Relaxed structures: R-3m Sb(01-15) on I4/mmm Pt2Si(100)

3 cells of Sb(01-15) on 4 of Pt2Si(100), with [12-3-1] along [010]; the film is strained by +3.4% and −4.4% in the plane and −0.4% along its normal. The learned potential PET-MAD placed the film on the substrate, for up to three pairs of terminations. DFT then relaxed up to 6 Å on each side of the interface, with the rest of the substrate held and the rest of the film rigid, and the same atoms of each slab alone.

The interface (Pt48Sb36Si24), relaxed in r2SCAN+rVV10:
108
Lattice="-7.8758 0 0 -3.9379 -11.9088 0 0 0 35.84" pbc="T T F"
Si -9.845 -8.931 6.936
Si -5.907 -8.931 6.936
Si -5.907 -2.977 6.936
Si -1.97 -2.977 6.936
Pt -7.878 -10.338 7.009
Pt -3.94 -10.338 7.009
Pt -7.878 -7.53 7.014
Pt -3.94 -7.53 7.014
Pt -7.878 -4.384 7.009
Pt -3.94 -4.384 7.009
Pt -7.878 -1.575 7.014
Pt -3.94 -1.575 7.014
Si -7.876 -11.908 8.83
Si -3.938 -11.908 8.83
Si -7.876 -5.953 8.83
Si -3.938 -5.953 8.83
Pt -9.845 -10.436 8.951
Pt -5.907 -10.436 8.951
Pt -9.846 -7.425 8.953
Pt -5.908 -7.425 8.953
Pt -5.907 -4.482 8.951
Pt -1.969 -4.482 8.951
Pt -5.908 -1.471 8.953
Pt -1.97 -1.471 8.953
Pt -7.876 -10.427 10.892
Pt -3.938 -10.427 10.892
Si -9.844 -8.93 10.883
Si -5.906 -8.93 10.883
Pt -7.876 -7.434 10.891
Pt -3.938 -7.434 10.891
Pt -7.876 -4.473 10.892
Pt -3.938 -4.473 10.892
Si -5.906 -2.976 10.883
Si -1.968 -2.976 10.883
Pt -7.876 -1.48 10.891
Pt -3.938 -1.48 10.891
Pt -5.907 -10.431 12.85
Pt -9.857 -7.431 12.845
Si -7.881 -5.94 12.84
Si -7.87 -0.012 12.847
Pt -9.835 -10.431 12.853
Pt -5.9 -7.432 12.857
Si -3.948 -5.934 12.85
Pt -5.91 -4.439 12.862
Pt -1.99 -4.447 12.866
Pt -5.89 -1.505 12.866
Pt -1.968 -1.51 12.862
Si -3.929 -0.018 12.851
Pt -7.871 -10.431 14.817
Pt -3.929 -10.373 14.781
Si -9.84 -8.928 14.821
Si -5.904 -8.935 14.814
Pt -7.888 -7.5 14.771
Pt -3.921 -7.436 14.823
Pt -7.889 -4.417 14.763
Pt -3.971 -4.436 14.816
Pt -7.871 -1.552 14.772
Pt -3.914 -1.522 14.819
Si -1.982 -2.99 14.948
Si -5.902 -2.951 14.973
Si -7.849 -5.983 16.561
Si -0.069 -0.017 16.564
Si -3.995 -5.938 16.718
Si -3.852 -0.018 16.704
Pt -5.891 -7.523 16.846
Pt -1.981 -4.66 16.782
Pt -5.941 -4.573 16.805
Pt -5.883 -1.228 16.796
Pt -5.882 -10.353 16.855
Pt -9.836 -10.291 16.872
Pt -1.95 -1.439 16.873
Pt -9.868 -7.493 16.95
Sb -7.822 -8.835 18.246
Sb -3.976 -9.031 18.319
Sb -7.304 -4.126 19.005
Sb -6.354 -0.036 19.181
Sb -9.682 -5.769 19.288
Sb -0.943 -1.677 19.338
Sb -3.444 -3.163 20.603
Sb -6.147 -10.998 20.683
Sb -4.896 -7.027 20.671
Sb -7.387 -8.419 21.188
Sb -4.55 -0.606 21.413
Sb -5.892 -4.469 21.497
Sb -10.168 -9.871 22.595
Sb -8.866 -5.88 22.637
Sb -7.648 -1.897 22.584
Sb -4.749 -11.231 23.239
Sb -3.416 -7.32 23.218
Sb -2.181 -3.337 23.228
Sb -6.435 -8.65 24.657
Sb -5.123 -4.681 24.657
Sb -3.81 -0.711 24.657
Sb -8.844 -10.078 25.442
Sb -7.531 -6.108 25.442
Sb -6.219 -2.139 25.442
Sb -4.006 -11.457 26.457
Sb -2.694 -7.487 26.457
Sb -1.381 -3.518 26.457
Sb -5.089 -8.921 27.201
Sb -3.776 -4.952 27.201
Sb -2.463 -0.982 27.201
Sb -8.242 -10.273 28.33
Sb -6.929 -6.303 28.33
Sb -5.616 -2.333 28.33
Sb -10.637 -11.684 29.034
Sb -9.325 -7.715 29.034
Sb -8.012 -3.745 29.034

The strained slab of R-3m Sb(01-15) alone (Sb36), relaxed in r2SCAN+rVV10:
36
Lattice="-7.8758 0 0 -3.9379 -11.9088 0 0 0 24" pbc="T T F"
Sb -8.536 -8.328 6.887
Sb -7.224 -4.359 6.885
Sb -5.912 -0.391 6.887
Sb -10.92 -9.748 7.588
Sb -9.608 -5.777 7.588
Sb -8.296 -1.81 7.588
Sb -6.239 -11.078 8.708
Sb -4.927 -7.108 8.708
Sb -3.615 -3.139 8.708
Sb -7.285 -8.572 9.475
Sb -5.973 -4.601 9.474
Sb -4.659 -0.631 9.474
Sb -10.321 -9.921 10.472
Sb -9.009 -5.951 10.471
Sb -7.696 -1.98 10.471
Sb -4.852 -11.351 11.212
Sb -3.54 -7.383 11.212
Sb -2.228 -3.412 11.211
Sb -6.378 -8.665 12.707
Sb -5.065 -4.696 12.707
Sb -3.753 -0.726 12.707
Sb -8.787 -10.092 13.491
Sb -7.474 -6.123 13.491
Sb -6.161 -2.153 13.491
Sb -3.949 -11.472 14.507
Sb -2.636 -7.502 14.507
Sb -1.324 -3.532 14.507
Sb -5.031 -8.936 15.251
Sb -3.718 -4.966 15.251
Sb -2.406 -0.997 15.251
Sb -8.184 -10.287 16.379
Sb -6.872 -6.318 16.379
Sb -5.559 -2.348 16.379
Sb -10.58 -11.699 17.083
Sb -9.267 -7.729 17.083
Sb -7.955 -3.76 17.083
